Relaxed surfaces of LaSCl (F-43m)

Miller indices refer to the conventional cell with roughly a = 6.8 Å. A slab's termination, or an adsorbate's site, needn't be the most stable one. Unless it was free, the lattice is the bulk crystal's, which may come from another functional.

A (110) slab (12 Cl, 12 La and 12 S atoms), relaxed in r2SCAN+rVV10:
36
Lattice="4.8256 0 0 0 13.6487 0 0 0 30.1167" pbc="T T F"
Cl 2.413 4.798 7.678
S 2.413 8.319 7.978
La 0 6.816 8.155
Cl 0 1.784 9.864
S 0 11.829 10.246
La 2.413 3.491 10.335
Cl 0 8.524 10.35
La 2.413 10.243 10.273
S 0 5.147 10.375
La 0 -0.001 12.441
S 2.413 1.752 12.569
Cl 2.413 12.021 12.63
Cl 2.413 5.16 12.688
S 2.413 8.583 12.697
La 0 6.905 12.755
Cl 0 1.707 15.058
La 2.413 3.373 15.058
S 0 5.127 15.058
Cl 0 8.643 15.058
La 2.413 10.39 15.058
S 0 12.044 15.058
Cl 2.413 5.16 17.428
La 0 6.905 17.362
S 2.413 8.583 17.419
S 2.413 1.752 17.547
Cl 2.413 12.021 17.487
La 0 -0.001 17.675
S 0 5.147 19.741
La 2.413 3.491 19.782
Cl 0 8.524 19.767
La 2.413 10.243 19.844
S 0 11.829 19.871
Cl 0 1.784 20.253
La 0 6.816 21.962
S 2.413 8.319 22.139
Cl 2.413 4.798 22.438

A (110) slab (6 Cl, 6 La and 6 S atoms), relaxed in r2SCAN+rVV10:
18
Lattice="4.8256 0 0 0 6.8244 0 0 0 27.7039" pbc="T T F"
Cl 2.413 5.036 7.509
S 2.413 1.541 7.931
La 0 0.03 8.092
La 2.413 3.436 10.049
S 0 5.141 10.244
Cl 0 1.783 10.311
S 2.413 1.734 12.634
Cl 2.413 5.142 12.585
La 0 0.04 12.737
La 2.413 3.452 14.967
Cl 0 1.73 15.119
S 0 5.146 15.07
Cl 2.413 5.195 17.393
S 2.413 1.729 17.46
La 0 0.024 17.655
La 2.413 3.443 19.612
S 0 4.954 19.773
Cl 0 1.624 20.195

A (331) slab (10 Cl, 10 La and 10 S atoms), relaxed in r2SCAN+rVV10 with the first 12 atoms held:
30
Lattice="4.8256 0 0 2.4128 10.517 0 0 0 30.5133" pbc="T T F"
S 2.413 2.768 12.517
La 4.826 1.107 12.908
Cl 4.826 9.964 13.3
S 4.826 6.642 14.082
La 2.413 4.982 14.474
Cl 4.826 3.321 14.865
S 0 0 15.648
La 4.826 8.856 16.039
Cl 2.413 7.196 16.431
S 2.413 3.875 17.214
La 4.826 2.214 17.605
Cl 2.413 0.554 17.996
S 2.413 1.756 7.929
Cl 4.826 8.885 8.295
La 4.826 0.247 8.42
S 4.826 5.479 9.399
La 2.413 3.947 9.791
Cl 4.826 2.292 10.289
S 2.413 9.453 10.906
La 4.826 7.713 11.078
Cl 2.413 6.173 11.761
S 4.826 7.716 18.872
La 2.413 6.065 19.26
Cl 4.826 4.419 19.544
S 4.826 1.008 20.277
La 4.826 9.907 20.642
Cl 2.413 8.317 21.476
S 2.413 4.579 21.863
La 4.826 3.115 22.054
Cl 2.413 1.234 22.97

A (111) slab (4 Cl, 4 La and 4 S atoms), relaxed in r2SCAN+rVV10 with the first 6 atoms held:
12
Lattice="4.8256 0 0 -2.4128 4.179 0 0 0 29.4302" pbc="T T F"
S 0 0 11.76
La 0 2.786 12.745
Cl 2.413 1.393 13.73
S 0 2.786 15.7
La 2.413 1.393 16.685
Cl 0 0 17.67
S 2.413 1.393 7.867
La 0 0 8.716
Cl 0 2.786 9.874
S 2.413 1.393 19.725
La 0 0 20.516
Cl 0 2.786 21.898

A (211) slab (20 Cl, 20 La and 20 S atoms), relaxed in r2SCAN+rVV10 with the first 18 atoms held:
60
Lattice="9.6511 0 0 4.8256 11.8201 0 0 0 29.5702" pbc="T T F"
Cl 2.413 0.985 13.392
Cl 7.238 0.985 13.392
La 2.413 3.94 13.392
La 7.238 3.94 13.392
S 7.238 6.895 13.392
S 12.064 6.895 13.392
Cl 4.826 4.925 14.785
Cl 9.651 4.925 14.785
La 4.826 7.88 14.785
La 9.651 7.88 14.785
S 4.826 10.835 14.785
S 9.651 10.835 14.785
La 2.413 0 16.178
La 7.238 0 16.178
S 2.413 2.955 16.178
S 7.238 2.955 16.178
Cl 7.238 8.865 16.178
Cl 12.064 8.865 16.178
Cl 12.064 9.407 7.605
S 7.238 3.092 7.853
La 7.238 0.271 8.283
Cl 4.607 1.054 8.976
Cl 9.87 1.054 8.976
S 4.887 6.82 9.247
S 9.59 6.82 9.247
La 5.06 4.016 9.378
La 9.416 4.016 9.378
Cl 2.413 4.652 10.25
La 12.064 7.856 10.288
La 7.238 7.934 10.663
S 12.064 10.922 10.703
Cl 7.238 4.988 10.754
S 7.238 10.73 10.75
S 4.848 2.948 11.998
S 9.628 2.948 11.998
Cl 4.718 8.843 11.972
Cl 9.759 8.843 11.972
La 4.917 11.766 11.989
La 9.559 11.766 11.989
Cl 4.85 0.958 17.51
Cl 9.627 0.958 17.51
La 4.913 3.979 17.633
La 9.563 3.979 17.633
S 4.824 6.945 17.639
S 9.653 6.945 17.639
Cl 2.413 4.926 18.765
S 7.238 10.824 18.835
La 7.238 7.852 18.868
Cl 7.238 4.995 19.219
S 12.064 10.892 19.225
La 12.064 7.812 19.366
La 4.989 11.795 20.162
La 9.488 11.795 20.162
S 4.752 2.758 20.289
S 9.725 2.758 20.289
Cl 5.06 8.887 20.7
Cl 9.417 8.887 20.7
La 2.413 3.79 21.338
S 12.064 6.441 21.697
Cl 2.413 0.609 22.034
